Relaxed structures from a DFT study of these cases:
- the reaction Zr* + F* + Hdmae(g) → Zr(dmae)* + HF(g) (dmae = 2-dimethylaminoethoxide) at a top Zr atom (originally bonded to 6 F) on β-ZrF4(100)
- the reaction Zr(dmae)* + 3 F* → Zr vacancy + ZrF3(dmae)(g) (dmae = 2-dimethylaminoethoxide) at a top Zr atom (originally bonded to 6 F) on β-ZrF4(100)
- the reaction Zr* + 4 F* → Zr vacancy + ZrF4(g) at a top Zr atom (originally bonded to 6 F) on β-ZrF4(100)
- the reaction Zr* + 4 F* + Hdmae(g) → Zr vacancy + ZrF3(dmae)(g) + HF(g) (dmae = 2-dimethylaminoethoxide) at a top Zr atom (originally bonded to 6 F) on β-ZrF4(100)
- the etch reaction ZrF4(s) + Hdmae(g) → ZrF3(dmae)(g) + HF(g) (dmae = 2-dimethylaminoethoxide) of bulk ZrF4 (C2/c)
- a top Zr atom (originally bonded to 6 F) carrying 1 dmae (the surface has 1 F fewer; dmae = 2-dimethylaminoethoxide) on β-ZrF4(100)

They can include metastable forms and reference structures, such as a clean host or a free molecule. Learned potentials proposed many of the starting structures, and made any amorphous part.

A slab (C4F127H10NOZr32), relaxed in r2SCAN+rVV10 with the first 54 atoms held:
175
Lattice="12.5928 0 0 3.1541 12.1914 0 0 0 32.5" pbc="T T F"
F 8.293 0.229 6.013
F 3.203 1.425 6
F 3.574 6.325 6.014
F 11.076 7.521 6
F 10.513 4.226 6.604
F 6.764 6.041 6.618
F 5.794 10.322 6.604
F 14.638 12.137 6.618
F 1.495 4.386 6.896
F 9.369 10.482 6.896
F 5.878 0.895 7.079
F 13.751 6.991 7.079
F 4.005 3.724 7.285
F 11.879 9.819 7.285
Zr 4.113 1.719 7.613
Zr 2.83 5.574 7.57
Zr 11.987 7.815 7.613
Zr 10.704 11.67 7.57
F 10.845 2.102 8.087
F 6.126 8.197 8.088
F 8.74 5.354 8.188
F 4.021 11.45 8.188
F 11.486 5.972 8.32
F 6.767 12.068 8.32
F 4.787 5.819 8.4
F 12.66 11.915 8.4
Zr 11.532 0.152 8.48
Zr 10.416 4.125 8.471
Zr 6.812 6.248 8.48
Zr 5.697 10.221 8.471
F 7.436 0.999 9.049
F 2.662 2.151 9
F 2.717 7.094 9.049
F 10.536 8.247 9.001
F 0.376 1.393 9.327
F 5.309 2.244 9.284
F 8.855 3.015 9.265
F 12.305 3.808 9.312
F 6.688 4.335 9.289
F 8.249 7.488 9.327
F 13.182 8.34 9.285
F 4.135 9.111 9.265
F 7.586 9.904 9.312
F 14.561 10.431 9.289
F 2.225 4.56 9.396
F 10.1 10.656 9.396
F 10.72 0.757 10.428
Zr 7.088 2.545 10.386
Zr 1.327 2.974 10.4
F 10.132 5.055 10.414
F 6.001 6.853 10.428
Zr 2.369 8.641 10.386
Zr 9.201 9.069 10.4
F 5.413 11.15 10.414
F 6.189 0.953 11.432
F 14.095 7.049 11.449
F 9.715 7.286 11.444
F 1.833 1.195 11.451
F 8.635 1.642 11.491
F 3.101 3.337 11.486
F 8.028 4.057 11.461
F 3.924 7.741 11.489
F 10.952 9.445 11.51
F 13.485 9.583 11.534
F 3.308 10.151 11.457
F 8.671 10.744 11.535
F 12.281 2.459 11.563
F 5.624 3.462 11.568
F 13.392 4.636 11.552
F 7.574 8.549 11.569
Zr 9.384 5.395 12.338
Zr 4.664 11.483 12.344
F 12.211 0.094 12.366
Zr 10.611 1.465 12.368
F 10.287 3.487 12.381
F 7.497 6.195 12.368
Zr 5.888 7.559 12.37
F 5.583 9.579 12.363
F 5.092 5.682 12.748
F 12.958 11.787 12.748
F 11.385 5.677 12.778
F 6.671 11.776 12.794
F 2.696 5.188 13.112
F 12.477 7.88 13.117
F 4.596 1.787 13.202
Zr 4.287 3.817 13.173
Zr 13.397 5.987 13.17
Zr 12.185 9.911 13.17
F 10.561 11.269 13.16
Zr 8.688 12.084 13.152
F 6.92 1.304 13.897
F 1.497 0.646 13.971
F 9.313 1.804 13.984
F 2.628 2.861 14.027
F 8.623 4.351 14.023
F 9.389 6.767 13.964
F 2.17 7.33 14.012
F 4.576 7.881 13.976
F 14.105 9.721 14.026
F 8.373 10.11 14.006
F 3.932 10.408 13.997
F 11.819 1.863 14.08
F 6.214 3.689 14.073
F 13.088 4.086 14.083
F 7.084 7.955 14.089
F 10.579 8.928 14.092
F 4.958 0.138 15.119
Zr 7.805 2.737 15.093
F 4.142 4.61 15.118
F 12.682 6.339 15.106
Zr 8.859 8.415 15.133
Zr 3.102 8.827 15.129
F 12.069 10.716 15.104
Zr 0.972 2.291 15.16
F 9.555 3.192 16.131
F 4.877 9.239 16.148
F 8.177 0.959 16.158
F 2.71 1.462 16.154
F 6.034 2.209 16.162
F 8.085 6.757 16.216
F 3.506 7.036 16.218
F 13.942 8.344 16.238
F 9.752 10.048 16.233
F 0.321 0.729 16.334
F 1.886 3.844 16.319
F 10.453 7.578 16.292
F 15.286 10.442 16.321
F 12.123 3.096 16.424
F 7.345 4.22 16.526
F 7.462 9.137 16.481
Zr 11.246 11.257 17.03
Zr 4.521 1.112 17.051
Zr 3.336 5.128 17.055
Zr 12.376 7.251 17.054
F 13.253 11.888 17.1
F 11.475 5.391 17.223
F 5.385 5.714 17.233
F 6.781 11.44 17.157
F 11.945 9.318 17.337
F 4.137 3.212 17.377
F 14.079 6.056 17.393
F 9.402 12.187 17.501
Zr 10.693 3.525 17.926
Zr 7.31 5.744 17.895
Zr 5.997 9.607 17.939
Zr 15.126 11.75 17.974
F 9.226 5.171 18.219
F 4.512 11.152 18.164
F 11.51 1.565 18.326
F 6.997 7.666 18.452
F 9.164 2.625 18.664
F 4.555 8.573 18.676
F 4.232 1.126 18.917
F 3.421 5.218 18.933
F 12.28 7.286 18.937
O 14.445 10.205 18.902
F 11.432 11.357 18.912
F 11.614 3.944 19.537
F 6.826 4.988 19.55
F 6.769 10.174 19.578
H 1.829 0.3 20.229
H 0.769 1.736 20.202
C 14.614 9.817 20.249
H 2.324 8.769 20.3
N 15.503 12.084 20.3
H 10.229 0 20.469
H 4.086 10.366 20.509
C 0.918 0.744 20.629
H 11.078 1.544 20.65
H 13.657 9.925 20.77
C 3.104 10.711 20.833
C 11.117 0.483 20.88
H 1.019 0.845 21.714
H 3.087 10.726 21.929
H 11.123 0.352 21.966

A slab (C4F127H10NOZr32), relaxed in r2SCAN+rVV10 with the first 54 atoms held:
175
Lattice="12.5928 0 0 3.1541 12.1914 0 0 0 32.5" pbc="T T F"
F 8.293 0.229 6.013
F 3.203 1.425 6
F 3.574 6.325 6.014
F 11.076 7.521 6
F 10.513 4.226 6.604
F 6.764 6.041 6.618
F 5.794 10.322 6.604
F 14.638 12.137 6.618
F 1.495 4.386 6.896
F 9.369 10.482 6.896
F 5.878 0.895 7.079
F 13.751 6.991 7.079
F 4.005 3.724 7.285
F 11.879 9.819 7.285
Zr 4.113 1.719 7.613
Zr 2.83 5.574 7.57
Zr 11.987 7.815 7.613
Zr 10.704 11.67 7.57
F 10.845 2.102 8.087
F 6.126 8.197 8.088
F 8.74 5.354 8.188
F 4.021 11.45 8.188
F 11.486 5.972 8.32
F 6.767 12.068 8.32
F 4.787 5.819 8.4
F 12.66 11.915 8.4
Zr 11.532 0.152 8.48
Zr 10.416 4.125 8.471
Zr 6.812 6.248 8.48
Zr 5.697 10.221 8.471
F 7.436 0.999 9.049
F 2.662 2.151 9
F 2.717 7.094 9.049
F 10.536 8.247 9.001
F 0.376 1.393 9.327
F 5.309 2.244 9.284
F 8.855 3.015 9.265
F 12.305 3.808 9.312
F 6.688 4.335 9.289
F 8.249 7.488 9.327
F 13.182 8.34 9.285
F 4.135 9.111 9.265
F 7.586 9.904 9.312
F 14.561 10.431 9.289
F 2.225 4.56 9.396
F 10.1 10.656 9.396
F 10.72 0.757 10.428
Zr 7.088 2.545 10.386
Zr 1.327 2.974 10.4
F 10.132 5.055 10.414
F 6.001 6.853 10.428
Zr 2.369 8.641 10.386
Zr 9.201 9.069 10.4
F 5.413 11.15 10.414
F 6.188 0.951 11.427
F 9.715 7.288 11.443
F 1.831 1.193 11.453
F 8.635 1.642 11.491
F 3.099 3.335 11.487
F 8.027 4.057 11.462
F 14.096 7.05 11.451
F 3.924 7.742 11.489
F 10.954 9.447 11.508
F 13.486 9.585 11.533
F 3.308 10.151 11.461
F 8.673 10.744 11.535
F 12.28 2.458 11.562
F 5.623 3.461 11.568
F 13.391 4.635 11.553
F 7.573 8.55 11.569
Zr 9.385 5.396 12.337
Zr 4.664 11.483 12.346
F 12.211 0.094 12.369
Zr 10.611 1.466 12.367
F 10.288 3.489 12.381
F 7.497 6.195 12.368
Zr 5.887 7.559 12.37
F 5.582 9.579 12.368
F 5.089 5.682 12.746
F 12.959 11.787 12.748
F 11.385 5.679 12.776
F 6.671 11.777 12.792
F 2.694 5.185 13.11
F 12.482 7.881 13.119
Zr 8.689 12.085 13.149
F 4.593 1.787 13.198
Zr 4.285 3.817 13.174
Zr 13.396 5.985 13.172
Zr 12.189 9.911 13.168
F 10.563 11.271 13.165
F 6.92 1.315 13.882
F 1.498 0.644 13.975
F 9.315 1.808 13.981
F 2.628 2.858 14.035
F 8.623 4.354 14.022
F 9.389 6.769 13.962
F 2.171 7.325 14.018
F 4.574 7.878 13.978
F 14.113 9.722 14.025
F 8.372 10.113 14.002
F 3.934 10.409 14.008
F 11.818 1.866 14.081
F 6.211 3.696 14.071
F 13.087 4.083 14.09
F 7.084 7.956 14.089
F 10.579 8.928 14.083
F 4.964 0.143 15.113
Zr 7.803 2.741 15.085
F 4.136 4.613 15.118
F 12.678 6.337 15.104
Zr 8.862 8.42 15.129
Zr 3.102 8.825 15.134
F 12.081 10.708 15.101
Zr 0.969 2.285 15.166
F 8.174 0.96 16.14
F 9.551 3.193 16.131
F 2.702 1.459 16.165
F 6.036 2.214 16.155
F 8.089 6.761 16.214
F 3.498 7.037 16.229
F 13.931 8.341 16.231
F 4.884 9.224 16.152
F 9.765 10.057 16.221
F 0.299 0.721 16.331
F 1.879 3.842 16.323
F 10.454 7.586 16.287
F 12.123 3.079 16.446
F 2.7 10.419 16.363
F 7.341 4.225 16.515
F 7.473 9.142 16.48
Zr 4.527 1.113 17.047
Zr 11.263 11.264 17.02
Zr 3.329 5.125 17.057
Zr 12.371 7.247 17.052
F 6.785 11.445 17.135
F 13.266 11.915 17.076
F 11.465 5.387 17.205
F 5.378 5.708 17.234
F 11.945 9.321 17.348
F 4.136 3.208 17.372
F 14.071 6.055 17.398
F 6.258 -0.001 17.493
Zr 10.683 3.522 17.928
Zr 7.305 5.744 17.887
Zr 6.009 9.622 17.937
Zr 15.134 11.745 17.999
F 9.221 5.167 18.212
F 4.526 11.182 18.151
F 11.487 1.539 18.362
F 6.978 7.663 18.437
F 9.156 2.623 18.67
F 4.565 8.622 18.71
F 4.244 1.119 18.913
F 3.415 5.204 18.935
F 12.252 7.283 18.936
O 14.361 10.222 18.89
F 11.446 11.376 18.905
F 11.598 3.986 19.527
F 6.829 4.99 19.545
F 6.871 10.168 19.536
C 13.982 10.089 20.243
H 12.934 9.786 20.306
N 15.465 12.024 20.399
H 0.735 1.683 20.478
H 3.982 10.212 20.474
H 4.946 11.689 20.604
H 13.38 12.121 20.574
H 11.578 1.793 20.718
H 14.592 9.307 20.706
C 12.463 1.203 20.933
C 4.011 11.214 20.893
C 14.183 11.447 20.888
H 12.614 1.16 22.017
H 3.966 11.153 21.986
H 14.183 11.396 21.984

A slab (C4F127H10NOZr32), relaxed in r2SCAN+rVV10 with the first 54 atoms held:
175
Lattice="12.5928 0 0 3.1541 12.1914 0 0 0 32.5" pbc="T T F"
F 8.293 0.229 6.013
F 3.203 1.425 6
F 3.574 6.325 6.014
F 11.076 7.521 6
F 10.513 4.226 6.604
F 6.764 6.041 6.618
F 5.794 10.322 6.604
F 14.638 12.137 6.618
F 1.495 4.386 6.896
F 9.369 10.482 6.896
F 5.878 0.895 7.079
F 13.751 6.991 7.079
F 4.005 3.724 7.285
F 11.879 9.819 7.285
Zr 4.113 1.719 7.613
Zr 2.83 5.574 7.57
Zr 11.987 7.815 7.613
Zr 10.704 11.67 7.57
F 10.845 2.102 8.087
F 6.126 8.197 8.088
F 8.74 5.354 8.188
F 4.021 11.45 8.188
F 11.486 5.972 8.32
F 6.767 12.068 8.32
F 4.787 5.819 8.4
F 12.66 11.915 8.4
Zr 11.532 0.152 8.48
Zr 10.416 4.125 8.471
Zr 6.812 6.248 8.48
Zr 5.697 10.221 8.471
F 7.436 0.999 9.049
F 2.662 2.151 9
F 2.717 7.094 9.049
F 10.536 8.247 9.001
F 0.376 1.393 9.327
F 5.309 2.244 9.284
F 8.855 3.015 9.265
F 12.305 3.808 9.312
F 6.688 4.335 9.289
F 8.249 7.488 9.327
F 13.182 8.34 9.285
F 4.135 9.111 9.265
F 7.586 9.904 9.312
F 14.561 10.431 9.289
F 2.225 4.56 9.396
F 10.1 10.656 9.396
F 10.72 0.757 10.428
Zr 7.088 2.545 10.386
Zr 1.327 2.974 10.4
F 10.132 5.055 10.414
F 6.001 6.853 10.428
Zr 2.369 8.641 10.386
Zr 9.201 9.069 10.4
F 5.413 11.15 10.414
F 1.834 1.196 11.431
F 14.085 7.047 11.433
F 9.701 7.282 11.45
F 6.228 0.964 11.482
F 8.643 1.648 11.489
F 3.096 3.345 11.5
F 8.024 4.058 11.457
F 13.401 4.647 11.539
F 3.919 7.736 11.485
F 10.954 9.427 11.51
F 3.304 10.154 11.459
F 8.67 10.747 11.542
F 12.276 2.465 11.558
F 5.622 3.476 11.556
F 7.566 8.558 11.563
F 13.486 9.572 11.551
Zr 9.378 5.384 12.349
Zr 4.659 11.492 12.338
F 12.205 0.101 12.368
Zr 10.604 1.464 12.367
F 10.279 3.483 12.396
F 7.496 6.197 12.371
Zr 5.888 7.566 12.366
F 5.573 9.586 12.366
F 5.109 5.681 12.764
F 11.387 5.678 12.775
F 6.667 11.775 12.771
F 12.956 11.782 12.752
F 2.702 5.191 13.144
Zr 13.407 6 13.147
F 12.47 7.88 13.13
F 10.56 11.248 13.137
F 4.624 1.781 13.184
Zr 4.312 3.817 13.174
Zr 12.175 9.912 13.184
Zr 8.671 12.064 13.178
F 1.508 0.695 13.924
F 9.27 1.766 13.985
F 2.675 2.861 14.035
F 13.08 4.071 14.019
F 8.598 4.316 14.029
F 9.385 6.746 13.969
F 2.17 7.373 13.966
F 4.576 7.899 13.961
F 14.084 9.747 14.048
F 8.39 10.123 14.042
F 3.918 10.438 14.003
F 6.899 1.162 14.083
F 11.79 1.904 14.063
F 6.244 3.591 14.074
F 7.09 7.977 14.073
F 10.575 8.919 14.109
F 4.772 0.14 15.114
Zr 0.977 2.354 15.116
Zr 7.812 2.685 15.149
F 4.221 4.607 15.109
F 12.734 6.302 15.101
Zr 8.852 8.384 15.15
Zr 3.096 8.842 15.122
F 12.055 10.73 15.149
F 0.207 0.664 16.093
F 9.612 3.2 16.068
F 4.869 9.247 16.121
F 2.586 1.48 16.207
F 6.052 2.154 16.235
F 1.913 3.953 16.199
F 8.019 6.75 16.178
F 3.514 7.025 16.162
F 13.938 8.328 16.241
F 8.322 0.93 16.335
F 10.453 7.483 16.266
F 9.765 9.956 16.27
F 15.24 10.419 16.354
F 12.223 3.062 16.482
F 7.441 9.162 16.478
F 7.404 4.178 16.569
Zr 3.374 5.138 17.041
Zr 12.388 7.203 17.044
Zr 4.443 1.076 17.055
Zr 11.217 11.187 17.096
F 11.55 5.325 17.205
F 5.434 5.693 17.22
F 4.093 3.176 17.329
F 6.572 11.449 17.278
F 14.128 6.078 17.43
F 11.905 9.218 17.368
F 9.327 12.109 17.372
F 13.252 11.394 17.6
Zr 15.292 11.997 17.834
F 10.903 1.491 17.88
Zr 10.627 3.559 17.894
Zr 7.347 5.734 17.924
Zr 5.96 9.465 17.96
F 9.315 5.351 18.167
F 4.208 10.597 18.29
F 7.209 7.666 18.485
F 4.713 8.105 18.513
F 8.981 2.947 18.696
O 0.781 0.954 18.788
F 4.356 1.123 18.935
F 3.47 5.169 18.919
F 12.273 7.21 18.931
F 11.086 11.155 18.988
F 11.679 3.643 19.477
F 6.871 5.008 19.589
F 6.588 10.08 19.641
H 2.576 9.552 19.925
H 13.454 10.052 19.852
H 9.69 0.181 20.051
N 14.827 11.634 20.103
C 0.974 1.004 20.19
C 14.417 10.229 20.332
H 2.043 1.048 20.414
H 10.92 1.385 20.486
C 10.611 0.349 20.605
H 0.503 1.911 20.58
H 4.19 11.085 20.619
C 3.525 11.93 20.791
H 14.312 10.035 21.404
H 10.433 0.146 21.665
H 3.359 12.027 21.87

A slab (C4F127H10NOZr32), relaxed in r2SCAN+rVV10 with the first 54 atoms held:
175
Lattice="12.5928 0 0 3.1541 12.1914 0 0 0 32.5" pbc="T T F"
F 8.293 0.229 6.013
F 3.203 1.425 6
F 3.574 6.325 6.014
F 11.076 7.521 6
F 10.513 4.226 6.604
F 6.764 6.041 6.618
F 5.794 10.322 6.604
F 14.638 12.137 6.618
F 1.495 4.386 6.896
F 9.369 10.482 6.896
F 5.878 0.895 7.079
F 13.751 6.991 7.079
F 4.005 3.724 7.285
F 11.879 9.819 7.285
Zr 4.113 1.719 7.613
Zr 2.83 5.574 7.57
Zr 11.987 7.815 7.613
Zr 10.704 11.67 7.57
F 10.845 2.102 8.087
F 6.126 8.197 8.088
F 8.74 5.354 8.188
F 4.021 11.45 8.188
F 11.486 5.972 8.32
F 6.767 12.068 8.32
F 4.787 5.819 8.4
F 12.66 11.915 8.4
Zr 11.532 0.152 8.48
Zr 10.416 4.125 8.471
Zr 6.812 6.248 8.48
Zr 5.697 10.221 8.471
F 7.436 0.999 9.049
F 2.662 2.151 9
F 2.717 7.094 9.049
F 10.536 8.247 9.001
F 0.376 1.393 9.327
F 5.309 2.244 9.284
F 8.855 3.015 9.265
F 12.305 3.808 9.312
F 6.688 4.335 9.289
F 8.249 7.488 9.327
F 13.182 8.34 9.285
F 4.135 9.111 9.265
F 7.586 9.904 9.312
F 14.561 10.431 9.289
F 2.225 4.56 9.396
F 10.1 10.656 9.396
F 10.72 0.757 10.428
Zr 7.088 2.545 10.386
Zr 1.327 2.974 10.4
F 10.132 5.055 10.414
F 6.001 6.853 10.428
Zr 2.369 8.641 10.386
Zr 9.201 9.069 10.4
F 5.413 11.15 10.414
F 6.202 0.951 11.433
F 1.831 1.192 11.448
F 14.085 7.052 11.447
F 9.708 7.289 11.447
F 8.639 1.645 11.492
F 3.09 3.337 11.5
F 8.028 4.057 11.461
F 13.39 4.643 11.542
F 3.922 7.741 11.49
F 10.964 9.438 11.497
F 13.494 9.576 11.549
F 3.309 10.152 11.46
F 8.674 10.739 11.539
F 12.28 2.461 11.563
F 5.623 3.472 11.56
F 7.563 8.556 11.565
Zr 9.383 5.393 12.34
Zr 4.663 11.486 12.345
F 12.213 0.099 12.365
Zr 10.609 1.466 12.368
F 10.29 3.49 12.386
F 7.494 6.195 12.366
Zr 5.887 7.56 12.368
F 5.573 9.583 12.388
F 5.088 5.686 12.746
F 11.387 5.683 12.774
F 6.671 11.779 12.774
F 12.963 11.784 12.751
F 2.689 5.174 13.126
F 10.563 11.273 13.139
F 4.602 1.789 13.162
Zr 4.296 3.818 13.179
Zr 13.4 5.983 13.163
F 12.483 7.882 13.155
Zr 12.18 9.911 13.168
Zr 8.685 12.087 13.152
F 6.912 1.283 13.934
F 1.51 0.659 13.966
F 9.307 1.802 13.983
F 13.088 4.043 14.048
F 8.619 4.346 14.021
F 9.385 6.759 13.964
F 2.186 7.342 13.98
F 4.58 7.883 13.981
F 8.365 10.134 14.026
F 3.899 10.432 14.018
F 11.809 1.86 14.082
F 2.669 2.847 14.073
F 6.217 3.671 14.071
F 7.087 7.956 14.085
F 10.548 8.935 14.053
F 14.101 9.742 14.057
F 4.89 0.177 15.096
Zr 7.816 2.736 15.11
F 4.16 4.637 15.113
F 12.72 6.276 15.102
Zr 8.854 8.412 15.129
Zr 3.1 8.822 15.124
F 12.048 10.71 15.097
Zr 0.97 2.296 15.155
F 9.57 3.203 16.136
F 4.879 9.293 16.108
F 8.201 0.961 16.178
F 2.624 1.474 16.234
F 6.043 2.209 16.181
F 8.114 6.766 16.231
F 3.499 7.053 16.22
F 10.484 7.578 16.246
F 13.906 8.295 16.19
F 9.762 10.011 16.242
F 0.239 0.669 16.252
F 1.873 3.895 16.279
F 12.147 3.041 16.481
F 7.347 4.232 16.511
F 7.452 9.145 16.469
F 15.24 10.302 16.509
Zr 4.503 1.121 17.043
Zr 12.365 7.215 17.045
Zr 11.236 11.251 17.024
Zr 3.338 5.139 17.053
F 6.732 11.462 17.13
F 13.27 11.857 17.102
F 11.452 5.364 17.18
F 5.392 5.721 17.211
F 4.115 3.215 17.351
F 14.079 6.063 17.433
F 11.984 9.32 17.357
F 9.376 12.161 17.432
Zr 7.307 5.74 17.903
Zr 6.001 9.622 17.932
Zr 15.15 11.795 17.948
Zr 10.708 3.498 17.965
F 9.208 5.11 18.237
F 4.5 11.175 18.252
F 6.998 7.657 18.442
F 11.656 1.552 18.479
F 9.209 2.511 18.625
F 4.553 8.542 18.576
F 4.305 1.127 18.91
F 3.452 5.23 18.926
F 12.212 7.268 18.924
F 11.378 11.362 18.899
O 14.48 10.87 19.419
F 11.568 4.053 19.549
F 6.785 4.964 19.533
F 6.902 10.138 19.508
H 2.478 8.437 19.764
H 12.838 9.804 19.951
C 13.809 10.051 20.38
C 14.579 8.784 20.693
H 4.551 9.819 20.755
H 13.851 8.015 20.967
H 4.206 7.323 21.196
H 13.652 10.648 21.28
H 3.398 10.941 21.517
C 3.895 9.976 21.626
N 2.918 8.916 21.8
C 3.579 7.644 22.046
H 2.831 6.87 22.225
H 4.525 10.026 22.514
H 4.211 7.727 22.93

A molecule (C4F3H10NOZr), relaxed in r2SCAN+rVV10:
20
C4F3H10NOZr
Zr -1.095 -1.836 -0.102
F -2.066 -3.356 -0.768
F -2.419 -0.969 1.005
F 0.376 -2.614 0.868
O -0.562 -0.998 -1.796
C 0.328 0.07 -1.995
C 1.08 0.327 -0.696
N 0.129 0.269 0.431
C 0.843 0.255 1.713
C -0.797 1.412 0.399
H -0.225 0.959 -2.318
H 1.042 -0.174 -2.789
H 1.615 1.287 -0.717
H 1.811 -0.469 -0.536
H 0.121 0.148 2.523
H 1.525 -0.592 1.739
H 1.405 1.185 1.862
H -1.473 1.344 1.247
H -0.245 2.36 0.442
H -1.394 1.39 -0.511
